Relaxed crystal structures

CaTi2B6 (P6/mmm), relaxed in PBE:
{"group": "P6/mmm", "cell": {"a": 3.079, "c": 10.548}, "sites": [["Ca", "1a", 0, 0, 0], ["Ti", "2e", 0, 0, 0.3488], ["B", "4h", "1/3", "2/3", 0.1982], ["B", "2d", "1/3", "2/3", 0.5]]}

CaPt2B (P6222), relaxed in PBE:
{"group": "P6_222", "cell": {"a": 5.513, "c": 7.546}, "sites": [["Ca", "3c", 0.5, 0, 0], ["Pt", "6i", 0.1471, 0.2942, 0], ["B", "3d", 0.5, 0, 0.5]]}

CaB2 (P6/mmm), relaxed in PBE:
{"group": "P6/mmm", "cell": {"a": 3.219, "c": 4.073}, "sites": [["Ca", "1a", 0, 0, 0], ["B", "2d", "1/3", "2/3", 0.5]]}
